Relaxed structures from a DFT study of Cr on Co's site at the basal ⟨a⟩ edge dislocation in Co (P63/mmc)

They can include metastable forms and reference structures, such as a clean host or a free molecule. Learned potentials proposed many of the starting structures, and made any amorphous part.

The defect in the dipole's cell (Co743Cr, net moment 1228.9 μB), relaxed in RPBE with the first 506 atoms held:
744
Lattice="39.1538 0 0 0.0682 24.4975 2.1788 0 0 8.7151" pbc="T T T"
Co 9.427 5.296 0.511
Co 12.111 5.293 0.528
Co 4.012 5.225 0.642
Co 6.728 5.303 0.561
Co 14.832 5.261 0.603
Co 19.924 0.987 0.742
Co 38.115 0.956 0.746
Co 1.569 1.085 0.725
Co 17.309 1.12 0.718
Co 4.181 1.202 0.7
Co 14.694 1.227 0.691
Co 6.795 1.272 0.68
Co 9.428 1.291 0.673
Co 12.07 1.279 0.676
Co 25.227 4.828 0.71
Co 27.77 4.785 0.712
Co 30.311 4.782 0.713
Co 32.853 4.818 0.712
Co 22.678 4.904 0.705
Co 35.397 4.888 0.71
Co 20.113 5.01 0.694
Co 37.952 4.985 0.704
Co 1.378 5.101 0.686
Co 17.511 5.135 0.667
Co 5.88 9.446 0.857
Co 10.704 9.447 0.927
Co 8.297 9.457 0.914
Co 13.114 9.45 0.887
Co 8.098 3.301 1.234
Co 10.758 3.294 1.22
Co 2.815 3.167 1.345
Co 16.056 3.208 1.316
Co 5.452 3.277 1.287
Co 13.414 3.287 1.257
Co 21.295 2.939 1.408
Co 36.756 2.914 1.421
Co 0.197 3.033 1.391
Co 18.688 3.068 1.37
Co 26.546 6.84 1.409
Co 29.05 6.818 1.407
Co 31.555 6.834 1.409
Co 24.046 6.899 1.417
Co 34.058 6.886 1.416
Co 21.556 6.989 1.432
Co 36.555 6.968 1.428
Co 39.034 7.077 1.449
Co 21.711 11.099 1.433
Co 36.426 11.074 1.426
Co 19.091 7.109 1.463
Co 2.326 7.209 1.496
Co 16.668 7.256 1.538
Co 19.27 11.233 1.478
Co 38.873 11.199 1.466
Co 2.159 11.333 1.507
Co 16.831 11.371 1.524
Co 38.774 15.333 1.453
Co 19.377 15.364 1.459
Co 2.073 15.455 1.482
Co 4.541 15.55 1.504
Co 16.923 15.485 1.489
Co 7.018 15.61 1.521
Co 9.498 15.634 1.53
Co 11.977 15.621 1.527
Co 14.454 15.571 1.511
Co 4.726 7.351 1.606
Co 4.603 11.448 1.552
Co 7.053 11.51 1.598
Co 9.497 11.519 1.625
Co 11.937 11.513 1.614
Co 14.385 11.471 1.573
Co 7.105 7.394 1.748
Co 14.284 7.38 1.679
Co 9.499 7.357 1.81
Co 11.901 7.366 1.789
Co 8.084 5.301 2.708
Co 10.768 5.293 2.689
Co 13.466 5.29 2.739
Co 2.685 5.163 2.847
Co 16.184 5.202 2.819
Co 5.364 5.279 2.782
Co 24.104 8.946 2.848
Co 26.58 8.887 2.831
Co 29.059 8.865 2.824
Co 31.539 8.88 2.83
Co 34.017 8.931 2.846
Co 0.264 1.021 2.915
Co 2.875 1.147 2.892
Co 18.617 1.054 2.909
Co 5.487 1.244 2.867
Co 16.001 1.18 2.883
Co 8.109 1.286 2.854
Co 10.75 1.288 2.852
Co 13.384 1.26 2.861
Co 26.499 4.802 2.89
Co 29.041 4.779 2.891
Co 31.582 4.795 2.891
Co 34.124 4.849 2.89
Co 23.953 4.862 2.887
Co 36.673 4.933 2.886
Co 0.084 5.042 2.875
Co 21.398 4.954 2.88
Co 18.818 5.07 2.862
Co 21.639 9.041 2.872
Co 36.488 9.019 2.867
Co 38.945 9.135 2.894
Co 19.189 9.169 2.905
Co 2.234 9.27 2.934
Co 19.297 13.301 2.887
Co 38.848 13.268 2.879
Co 2.138 13.397 2.919
Co 16.854 13.429 2.932
Co 2 17.507 2.923
Co 17 17.535 2.927
Co 4.494 17.596 2.936
Co 14.507 17.618 2.94
Co 6.996 17.656 2.944
Co 9.501 17.681 2.947
Co 12.005 17.668 2.946
Co 1.774 21.559 2.94
Co 17.234 21.588 2.938
Co 4.356 21.657 2.92
Co 6.929 21.723 2.91
Co 12.077 21.736 2.91
Co 14.652 21.68 2.919
Co 9.502 21.751 2.907
Co 16.754 9.315 2.956
Co 4.665 9.403 2.997
Co 14.325 9.43 3.032
Co 4.591 13.5 2.958
Co 14.402 13.522 2.971
Co 7.047 13.562 2.987
Co 9.499 13.581 2.998
Co 11.949 13.57 2.994
Co 9.501 9.449 3.107
Co 7.091 9.462 3.068
Co 11.908 9.45 3.091
Co 6.774 3.299 3.437
Co 9.428 3.297 3.399
Co 12.088 3.293 3.412
Co 1.503 3.099 3.549
Co 17.375 3.14 3.523
Co 4.133 3.23 3.496
Co 14.736 3.26 3.465
Co 22.59 2.884 3.6
Co 35.466 2.864 3.609
Co 19.995 3.001 3.57
Co 38.051 2.971 3.586
Co 27.798 6.824 3.586
Co 30.302 6.821 3.586
Co 22.799 6.94 3.602
Co 25.295 6.865 3.591
Co 32.807 6.855 3.591
Co 35.308 6.923 3.6
Co 20.319 7.046 3.622
Co 37.798 7.02 3.615
Co 1.109 7.141 3.646
Co 22.936 11.042 3.591
Co 35.2 11.022 3.585
Co 37.65 11.134 3.625
Co 20.49 11.164 3.634
Co 0.845 15.397 3.647
Co 3.142 19.59 3.646
Co 15.861 19.616 3.647
Co 5.689 19.667 3.643
Co 8.231 19.712 3.642
Co 10.772 19.718 3.642
Co 13.314 19.685 3.644
Co 0.411 23.512 3.613
Co 18.601 23.545 3.607
Co 3.012 23.633 3.595
Co 5.606 23.722 3.579
Co 13.402 23.739 3.573
Co 15.998 23.662 3.589
Co 8.2 23.768 3.565
Co 10.802 23.773 3.561
Co 17.873 7.18 3.671
Co 3.531 7.281 3.721
Co 0.939 11.266 3.665
Co 18.051 11.304 3.68
Co 3.38 11.396 3.708
Co 15.61 11.429 3.727
Co 18.152 15.428 3.654
Co 3.305 15.506 3.672
Co 15.69 15.533 3.68
Co 5.779 15.585 3.692
Co 8.258 15.627 3.706
Co 10.738 15.632 3.709
Co 13.216 15.601 3.699
Co 0.583 19.487 3.654
Co 18.421 19.517 3.656
Co 15.473 7.331 3.782
Co 5.828 11.487 3.755
Co 8.277 11.519 3.794
Co 10.717 11.517 3.803
Co 13.16 11.499 3.775
Co 5.916 7.396 3.861
Co 13.095 7.382 3.925
Co 8.299 7.373 3.97
Co 10.701 7.354 3.988
Co 6.728 5.302 4.919
Co 9.427 5.296 4.868
Co 12.111 5.294 4.886
Co 14.694 1.227 5.049
Co 6.795 1.272 5.037
Co 9.428 1.291 5.031
Co 12.07 1.279 5.034
Co 1.378 5.101 5.043
Co 17.511 5.135 5.024
Co 4.011 5.226 4.999
Co 14.831 5.261 4.96
Co 25.342 8.911 5.017
Co 27.82 8.871 5.004
Co 30.299 8.868 5.004
Co 32.779 8.901 5.016
Co 22.87 8.989 5.038
Co 35.254 8.971 5.035
Co 20.517 13.23 5.044
Co 37.628 13.2 5.037
Co 19.924 0.987 5.099
Co 38.115 0.956 5.104
Co 1.569 1.085 5.083
Co 17.309 1.12 5.075
Co 4.181 1.202 5.058
Co 25.227 4.828 5.067
Co 27.77 4.785 5.07
Co 30.311 4.782 5.07
Co 32.853 4.818 5.07
Co 22.678 4.904 5.063
Co 35.397 4.888 5.068
Co 20.113 5.01 5.052
Co 37.952 4.985 5.061
Co 20.412 9.102 5.065
Co 37.719 9.074 5.058
Co 1.014 9.201 5.09
Co 17.97 9.241 5.106
Co 3.45 9.34 5.14
Co 0.915 13.334 5.078
Co 18.077 13.368 5.088
Co 3.363 13.453 5.117
Co 15.628 13.481 5.131
Co 0.76 17.452 5.092
Co 18.241 17.482 5.096
Co 3.245 17.555 5.109
Co 5.744 17.63 5.119
Co 13.257 17.647 5.123
Co 15.755 17.58 5.113
Co 8.248 17.673 5.125
Co 10.753 17.679 5.126
Co 0.477 21.499 5.134
Co 18.531 21.53 5.132
Co 3.067 21.612 5.108
Co 15.941 21.639 5.106
Co 5.642 21.695 5.093
Co 8.215 21.742 5.087
Co 10.789 21.749 5.087
Co 13.364 21.713 5.092
Co 5.88 9.446 5.214
Co 15.539 9.382 5.171
Co 13.114 9.45 5.245
Co 5.819 13.536 5.153
Co 8.274 13.576 5.174
Co 10.724 13.579 5.176
Co 13.175 13.552 5.164
Co 10.704 9.447 5.285
Co 8.297 9.457 5.272
Co 5.452 3.278 5.645
Co 8.099 3.301 5.591
Co 10.759 3.294 5.577
Co 13.414 3.287 5.615
Co 0.197 3.033 5.748
Co 18.688 3.068 5.727
Co 2.815 3.167 5.703
Co 16.056 3.208 5.674
Co 6.902 23.75 5.75
Co 9.5 23.775 5.739
Co 12.103 23.761 5.744
Co 21.295 2.939 5.766
Co 36.756 2.914 5.778
Co 26.546 6.84 5.767
Co 29.05 6.818 5.765
Co 31.555 6.834 5.767
Co 24.046 6.899 5.774
Co 34.058 6.886 5.774
Co 21.556 6.989 5.789
Co 36.555 6.968 5.786
Co 19.091 7.109 5.82
Co 39.034 7.077 5.806
Co 21.711 11.099 5.791
Co 36.426 11.074 5.784
Co 19.27 11.233 5.835
Co 38.873 11.199 5.823
Co 38.774 15.333 5.81
Co 19.377 15.364 5.816
Co 2.073 15.455 5.839
Co 16.923 15.485 5.847
Co 1.865 19.542 5.828
Co 4.416 19.633 5.823
Co 17.138 19.57 5.829
Co 6.96 19.694 5.821
Co 9.501 19.72 5.82
Co 12.043 19.706 5.822
Co 14.587 19.655 5.824
Co 38.261 23.447 5.803
Co 19.906 23.478 5.797
Co 1.712 23.575 5.783
Co 17.298 23.608 5.777
Co 4.309 23.683 5.766
Co 14.7 23.706 5.76
Co 2.326 7.209 5.854
Co 16.668 7.256 5.895
Co 2.159 11.333 5.865
Co 4.603 11.448 5.91
Co 16.831 11.371 5.882
Co 14.385 11.471 5.93
Co 4.541 15.55 5.861
Co 7.018 15.61 5.879
Co 9.498 15.634 5.888
Co 11.977 15.621 5.884
Co 14.454 15.571 5.869
Co 4.726 7.352 5.964
Co 14.284 7.38 6.036
Co 7.053 11.51 5.956
Co 9.497 11.519 5.982
Co 11.937 11.513 5.972
Co 7.105 7.393 6.106
Co 11.901 7.366 6.147
Co 9.498 7.357 6.167
Co 10.768 5.293 7.047
Co 5.364 5.28 7.14
Co 8.084 5.301 7.065
Co 13.467 5.29 7.097
Co 2.875 1.147 7.249
Co 5.487 1.244 7.225
Co 16.001 1.18 7.24
Co 8.109 1.286 7.211
Co 10.75 1.288 7.21
Co 13.385 1.26 7.218
Co 26.499 4.802 7.247
Co 29.041 4.779 7.249
Co 31.582 4.795 7.249
Co 34.124 4.849 7.248
Co 23.953 4.862 7.244
Co 36.673 4.933 7.244
Co 0.084 5.042 7.233
Co 21.398 4.954 7.237
Co 18.818 5.07 7.22
Co 2.685 5.163 7.205
Co 16.184 5.202 7.176
Co 24.104 8.946 7.205
Co 26.58 8.887 7.188
Co 29.059 8.865 7.181
Co 31.539 8.88 7.188
Co 34.017 8.931 7.204
Co 21.639 9.041 7.229
Co 36.488 9.019 7.225
Co 19.297 13.3 7.245
Co 38.848 13.268 7.237
Co 0.264 1.021 7.273
Co 18.617 1.054 7.266
Co 38.945 9.135 7.252
Co 19.189 9.169 7.262
Co 2.234 9.27 7.291
Co 16.754 9.314 7.314
Co 2.138 13.397 7.276
Co 16.854 13.429 7.289
Co 4.591 13.5 7.315
Co 14.402 13.522 7.328
Co 7.047 13.562 7.345
Co 2 17.507 7.28
Co 17.001 17.535 7.285
Co 4.494 17.596 7.293
Co 14.507 17.618 7.297
Co 6.996 17.656 7.302
Co 9.501 17.681 7.305
Co 12.005 17.668 7.304
Co 1.774 21.558 7.298
Co 17.234 21.588 7.296
Co 4.356 21.658 7.278
Co 6.929 21.723 7.268
Co 12.077 21.736 7.267
Co 14.652 21.68 7.276
Co 9.502 21.751 7.265
Co 4.665 9.403 7.354
Co 14.325 9.43 7.389
Co 7.091 9.461 7.426
Co 11.908 9.45 7.449
Co 9.499 13.581 7.356
Co 11.949 13.57 7.351
Co 9.501 9.449 7.464
Co 6.773 3.299 7.794
Co 9.428 3.296 7.756
Co 12.088 3.293 7.769
Co 14.736 3.26 7.823
Co 19.995 3.001 7.927
Co 38.051 2.971 7.944
Co 1.503 3.099 7.906
Co 17.375 3.14 7.881
Co 4.133 3.23 7.853
Co 27.798 6.824 7.944
Co 30.302 6.821 7.944
Co 25.295 6.865 7.948
Co 32.807 6.855 7.948
Co 22.936 11.042 7.948
Co 35.2 11.022 7.943
Co 5.605 23.722 7.937
Co 13.402 23.739 7.93
Co 15.998 23.662 7.947
Co 8.2 23.768 7.922
Co 10.802 23.773 7.919
Co 22.59 2.884 7.958
Co 35.466 2.864 7.967
Co 22.799 6.94 7.959
Co 35.308 6.923 7.958
Co 20.319 7.046 7.98
Co 37.798 7.02 7.973
Co 1.109 7.141 8.003
Co 17.873 7.18 8.028
Co 37.65 11.134 7.982
Co 20.49 11.164 7.992
Co 0.939 11.266 8.022
Co 18.051 11.304 8.037
Co 0.845 15.397 8.005
Co 18.152 15.428 8.011
Co 3.305 15.506 8.03
Co 15.69 15.532 8.037
Co 5.779 15.585 8.049
Co 0.583 19.487 8.012
Co 18.421 19.517 8.013
Co 3.142 19.59 8.003
Co 15.861 19.616 8.005
Co 5.689 19.667 8
Co 8.231 19.712 7.999
Co 10.772 19.718 8
Co 13.314 19.685 8.001
Co 0.411 23.512 7.971
Co 18.601 23.545 7.965
Co 3.012 23.633 7.953
Co 3.531 7.281 8.078
Co 15.473 7.33 8.139
Co 3.38 11.396 8.066
Co 15.61 11.429 8.085
Co 5.828 11.487 8.112
Co 13.16 11.5 8.132
Co 8.258 15.627 8.063
Co 10.738 15.632 8.067
Co 13.216 15.601 8.056
Co 5.916 7.397 8.218
Co 8.276 11.519 8.152
Co 10.717 11.517 8.16
Co 8.298 7.372 8.327
Co 10.701 7.354 8.346
Co 13.095 7.382 8.282
Co 25.342 8.911 9.374
Co 27.82 8.871 9.362
Co 30.299 8.868 9.361
Co 32.779 8.901 9.373
Co 22.87 8.989 9.395
Co 35.254 8.971 9.392
Co 20.412 9.102 9.423
Co 37.719 9.074 9.416
Co 1.014 9.201 9.448
Co 20.517 13.23 9.401
Co 37.628 13.2 9.395
Co 0.915 13.334 9.435
Co 18.077 13.368 9.446
Co 0.76 17.452 9.449
Co 5.642 21.695 9.45
Co 8.215 21.742 9.444
Co 10.789 21.749 9.444
Co 13.364 21.713 9.449
Co 17.97 9.241 9.464
Co 3.45 9.34 9.498
Co 15.539 9.382 9.529
Co 3.363 13.453 9.475
Co 5.819 13.536 9.511
Co 15.628 13.481 9.489
Co 8.274 13.576 9.531
Co 10.724 13.579 9.534
Co 13.175 13.551 9.521
Co 18.241 17.482 9.453
Co 3.245 17.555 9.466
Co 5.744 17.63 9.477
Co 13.257 17.647 9.48
Co 15.755 17.58 9.471
Co 8.248 17.673 9.482
Co 10.753 17.679 9.484
Co 0.477 21.499 9.492
Co 18.531 21.53 9.49
Co 3.066 21.612 9.465
Co 15.941 21.639 9.463
Co 1.712 23.575 10.14
Co 17.298 23.608 10.134
Co 4.309 23.683 10.124
Co 6.902 23.75 10.108
Co 14.7 23.706 10.117
Co 9.5 23.776 10.097
Co 12.103 23.761 10.102
Co 1.865 19.542 10.185
Co 4.416 19.632 10.18
Co 17.138 19.57 10.187
Co 6.96 19.694 10.178
Co 9.501 19.72 10.178
Co 12.043 19.706 10.179
Co 14.587 19.655 10.181
Co 38.261 23.447 10.16
Co 19.906 23.478 10.154
Co 27.724 0.73 0.792
Co 30.327 0.726 0.792
Co 25.126 0.775 0.777
Co 32.924 0.762 0.779
Co 35.516 0.841 0.763
Co 22.529 0.863 0.76
Co 24.245 15.088 1.343
Co 29.031 2.747 1.447
Co 23.881 2.838 1.431
Co 26.457 2.773 1.443
Co 31.605 2.766 1.446
Co 34.178 2.822 1.438
Co 26.615 10.936 1.365
Co 29.065 10.917 1.356
Co 31.517 10.928 1.363
Co 24.161 10.995 1.392
Co 33.972 10.98 1.389
Co 21.816 15.221 1.413
Co 36.335 15.195 1.408
Co 29.078 17.121 2.539
Co 26.682 17.131 2.587
Co 31.473 17.124 2.586
Co 26.628 12.989 2.748
Co 29.07 12.979 2.729
Co 31.512 12.981 2.747
Co 24.301 17.134 2.717
Co 33.854 17.116 2.713
Co 24.179 13.047 2.794
Co 33.962 13.03 2.791
Co 36.408 13.134 2.837
Co 21.736 13.16 2.841
Co 21.91 17.282 2.842
Co 36.246 17.256 2.839
Co 23.828 0.813 2.948
Co 21.228 0.922 2.93
Co 36.815 0.895 2.934
Co 19.474 17.421 2.902
Co 38.681 17.391 2.898
Co 29.026 0.725 2.974
Co 31.626 0.742 2.967
Co 26.425 0.751 2.965
Co 34.219 0.796 2.95
Co 22.46 21.325 3.021
Co 35.704 21.301 3.022
Co 38.328 21.435 2.973
Co 19.834 21.465 2.972
Co 25.101 21.221 3.081
Co 27.74 21.223 3.107
Co 30.427 21.218 3.108
Co 33.065 21.207 3.082
Co 27.871 15.048 3.431
Co 30.278 15.044 3.431
Co 27.841 10.923 3.537
Co 30.29 10.92 3.536
Co 32.689 15.043 3.481
Co 25.46 15.055 3.484
Co 25.169 2.802 3.618
Co 27.744 2.756 3.625
Co 30.319 2.752 3.627
Co 32.892 2.79 3.622
Co 32.744 10.949 3.552
Co 25.388 10.96 3.555
Co 23.03 15.149 3.56
Co 35.119 15.126 3.556
Co 20.598 15.294 3.617
Co 37.553 15.265 3.612
Co 21.213 23.411 3.63
Co 36.956 23.383 3.635
Co 34.5 19.244 3.728
Co 23.657 19.265 3.727
Co 21.008 19.397 3.677
Co 37.15 19.369 3.676
Co 26.445 23.231 3.681
Co 29.087 23.207 3.684
Co 31.729 23.221 3.683
Co 23.829 23.294 3.656
Co 34.344 23.275 3.66
Co 26.384 19.209 3.81
Cr 29.08 19.22 3.846
Co 31.774 19.2 3.811
Co 27.873 17.119 4.74
Co 30.283 17.116 4.74
Co 25.489 17.112 4.821
Co 32.667 17.1 4.818
Co 25.403 13.01 4.948
Co 27.85 12.982 4.913
Co 30.29 12.978 4.913
Co 32.738 12.998 4.945
Co 22.956 13.097 4.997
Co 35.187 13.076 4.993
Co 23.109 17.205 4.967
Co 35.046 17.182 4.964
Co 27.725 0.73 5.15
Co 25.126 0.775 5.135
Co 32.924 0.762 5.137
Co 35.516 0.841 5.121
Co 22.529 0.863 5.118
Co 37.458 17.326 5.054
Co 20.697 17.355 5.057
Co 30.327 0.725 5.151
Co 34.385 21.244 5.228
Co 23.78 21.263 5.228
Co 21.144 21.395 5.173
Co 37.019 21.367 5.175
Co 26.431 21.206 5.283
Co 29.083 21.216 5.328
Co 31.735 21.197 5.284
Co 26.664 15.04 5.634
Co 31.485 15.032 5.632
Co 29.074 15.051 5.605
Co 26.615 10.936 5.722
Co 29.065 10.918 5.714
Co 31.516 10.928 5.72
Co 24.162 10.996 5.75
Co 33.972 10.98 5.746
Co 24.245 15.09 5.7
Co 33.905 15.073 5.697
Co 29.031 2.748 5.805
Co 23.881 2.838 5.789
Co 26.457 2.772 5.801
Co 31.605 2.765 5.804
Co 34.178 2.822 5.796
Co 21.815 15.221 5.771
Co 36.335 15.195 5.766
Co 38.448 19.429 5.841
Co 19.71 19.459 5.843
Co 33.037 23.24 5.85
Co 22.521 23.348 5.822
Co 25.137 23.254 5.847
Co 35.649 23.324 5.826
Co 25.023 19.22 5.945
Co 33.134 19.206 5.946
Co 22.325 19.331 5.876
Co 35.833 19.306 5.876
Co 27.763 23.214 5.861
Co 30.412 23.209 5.861
Co 27.733 19.2 6.034
Co 30.426 19.196 6.034
Co 26.68 17.117 6.942
Co 29.078 17.146 6.902
Co 31.476 17.109 6.941
Co 26.628 12.987 7.107
Co 29.07 12.979 7.087
Co 31.512 12.979 7.105
Co 33.963 13.03 7.148
Co 24.302 17.141 7.075
Co 33.853 17.123 7.071
Co 24.179 13.047 7.151
Co 36.408 13.135 7.194
Co 21.736 13.161 7.199
Co 21.91 17.282 7.2
Co 36.246 17.255 7.196
Co 26.424 0.747 7.323
Co 29.026 0.725 7.331
Co 31.627 0.739 7.324
Co 23.828 0.814 7.305
Co 34.22 0.796 7.308
Co 21.228 0.921 7.288
Co 36.814 0.895 7.291
Co 19.475 17.421 7.259
Co 38.681 17.391 7.256
Co 38.329 21.434 7.331
Co 19.834 21.465 7.329
Co 25.1 21.223 7.433
Co 33.066 21.209 7.434
Co 22.46 21.325 7.379
Co 35.704 21.3 7.38
Co 27.749 21.202 7.488
Co 30.418 21.198 7.488
Co 27.871 15.048 7.789
Co 30.278 15.044 7.788
Co 32.691 15.04 7.84
Co 25.458 15.052 7.842
Co 27.841 10.922 7.895
Co 30.29 10.919 7.894
Co 32.744 10.949 7.91
Co 25.388 10.961 7.913
Co 35.119 15.128 7.913
Co 23.031 15.15 7.917
Co 25.169 2.802 7.975
Co 27.744 2.755 7.982
Co 30.319 2.752 7.984
Co 32.892 2.79 7.979
Co 20.598 15.294 7.975
Co 37.553 15.265 7.969
Co 21.01 19.396 8.034
Co 37.148 19.368 8.034
Co 26.447 23.228 8.034
Co 29.087 23.207 8.039
Co 31.727 23.219 8.036
Co 23.829 23.294 8.015
Co 34.343 23.275 8.018
Co 21.213 23.411 7.987
Co 36.955 23.383 7.992
Co 34.494 19.246 8.088
Co 23.663 19.267 8.087
Co 26.371 19.201 8.164
Co 29.079 19.204 8.203
Co 31.787 19.192 8.165
Co 27.876 17.136 9.087
Co 30.279 17.133 9.087
Co 25.49 17.107 9.181
Co 32.665 17.095 9.178
Co 25.404 13.011 9.306
Co 27.849 12.98 9.271
Co 30.291 12.976 9.27
Co 32.737 12.999 9.304
Co 23.11 17.207 9.325
Co 35.046 17.184 9.321
Co 22.956 13.097 9.354
Co 35.187 13.076 9.35
Co 37.458 17.326 9.411
Co 20.698 17.354 9.415
Co 21.144 21.395 9.531
Co 37.019 21.367 9.532
Co 26.42 21.205 9.638
Co 31.746 21.196 9.639
Co 34.384 21.242 9.588
Co 23.781 21.262 9.587
Co 29.083 21.203 9.671
Co 26.667 15.048 9.992
Co 29.074 15.043 9.956
Co 31.481 15.04 9.99
Co 33.904 15.071 10.054
Co 22.324 19.331 10.234
Co 35.833 19.306 10.234
Co 38.448 19.429 10.199
Co 19.71 19.459 10.2
Co 27.765 23.213 10.215
Co 30.41 23.208 10.216
Co 33.037 23.239 10.208
Co 22.522 23.347 10.179
Co 25.137 23.253 10.205
Co 35.649 23.324 10.184
Co 25.026 19.215 10.311
Co 33.131 19.2 10.312
Co 27.724 19.207 10.354
Co 30.434 19.203 10.354
